Relaxed structures from a DFT study of rutile TiO2 with 2 Ga for Ti and 1 O vacancy in 8 formula units; lowest arrangement found, (110) film at +2% biaxial strain

They can include metastable forms, forms that only their symmetry keeps from distorting, and reference structures, such as a clean host or a free molecule. Many lattices were held, and may come from another functional. Learned potentials proposed many of the starting structures, and made any amorphous part.

A crystal, started in the rutile structure (2 Ga, 15 O and 6 Ti atoms), relaxed in PBEsol while clamped as a (110) film:
23
Lattice="4.6163 4.598 0.0207 4.6054 -4.6088 -0.0019 -4.6198 -0.0061 -6.0649" pbc="T T T"
O -1.372 -1.504 -6.006
Ti 0.129 -0.242 -5.973
O 1.444 1.293 -6.002
O -1.568 2.86 -5.999
Ga -0.245 4.227 -5.974
Ti 2.231 2.247 -4.616
O 0.936 -1.006 -4.494
O 3.754 0.758 -4.498
O 0.93 3.586 -4.524
O -0.854 0.799 -4.446
Ga 2.456 -2.289 -4.294
O 1.454 -3.285 -2.952
Ti -0.004 0.109 -2.954
Ti 4.599 0.062 -2.974
O 1.476 1.345 -2.965
O 3.286 3.136 -3.029
O 3.308 -1.456 -2.837
Ti 2.485 2.33 -1.69
Ti 2.262 -2.283 -1.475
O 3.74 0.818 -1.479
O 3.77 -3.845 -1.425
O 0.926 -0.999 -1.4
O 5.57 -1.023 -1.408

A crystal, started in the rutile structure (2 Ga, 15 O and 6 Ti atoms), relaxed in r2SCAN+rVV10 while clamped as a (110) film:
23
Lattice="4.6058 4.5801 0.0202 4.5975 -4.598 -0.0004 -4.6126 -0.0024 -6.0771" pbc="T T T"
O -1.372 -1.495 -6.019
Ti 0.125 -0.233 -5.98
O 1.435 1.289 -6.011
O -1.562 2.862 -6.008
Ga -0.239 4.221 -5.986
Ti 2.235 2.234 -4.62
O 0.931 -1.014 -4.504
O -0.862 0.797 -4.454
O 3.749 0.762 -4.512
O 0.929 3.583 -4.536
Ga 2.441 -2.29 -4.312
O 1.45 -3.276 -2.955
Ti 4.596 0.048 -2.985
Ti -0.005 0.103 -2.955
O 1.468 1.334 -2.98
O 3.274 3.122 -3.025
O 3.293 -1.455 -2.859
Ti 2.476 2.314 -1.681
Ti 2.269 -2.277 -1.478
O 3.727 0.811 -1.481
O 3.762 -3.827 -1.421
O 0.927 -0.988 -1.398
O 5.555 -1.032 -1.411

A crystal, started in the rutile structure (2 Ga, 15 O and 6 Ti atoms), relaxed in LDA while clamped as a (110) film:
23
Lattice="4.5696 4.5554 0.0189 4.5657 -4.5658 0 -4.5779 -0.005 -6.0197" pbc="T T T"
O -1.356 -1.489 -5.963
O 1.426 1.28 -5.959
O -1.56 2.845 -5.95
Ti 0.113 -0.218 -5.929
Ga -0.243 4.194 -5.931
Ti 2.223 2.218 -4.575
O 0.926 -0.993 -4.45
O 3.711 0.758 -4.467
O 0.915 3.555 -4.488
O -0.852 0.794 -4.422
Ga 2.428 -2.265 -4.263
Ti 4.565 0.047 -2.951
O 3.254 3.107 -3.016
O 1.442 -3.255 -2.932
Ti 0.003 0.096 -2.935
O 1.462 1.331 -2.944
O 3.279 -1.442 -2.818
Ti 2.459 2.312 -1.672
Ti 2.253 -2.276 -1.46
O 3.703 0.811 -1.456
O 3.726 -3.806 -1.412
O 0.912 -0.989 -1.391
O 5.519 -1.011 -1.407
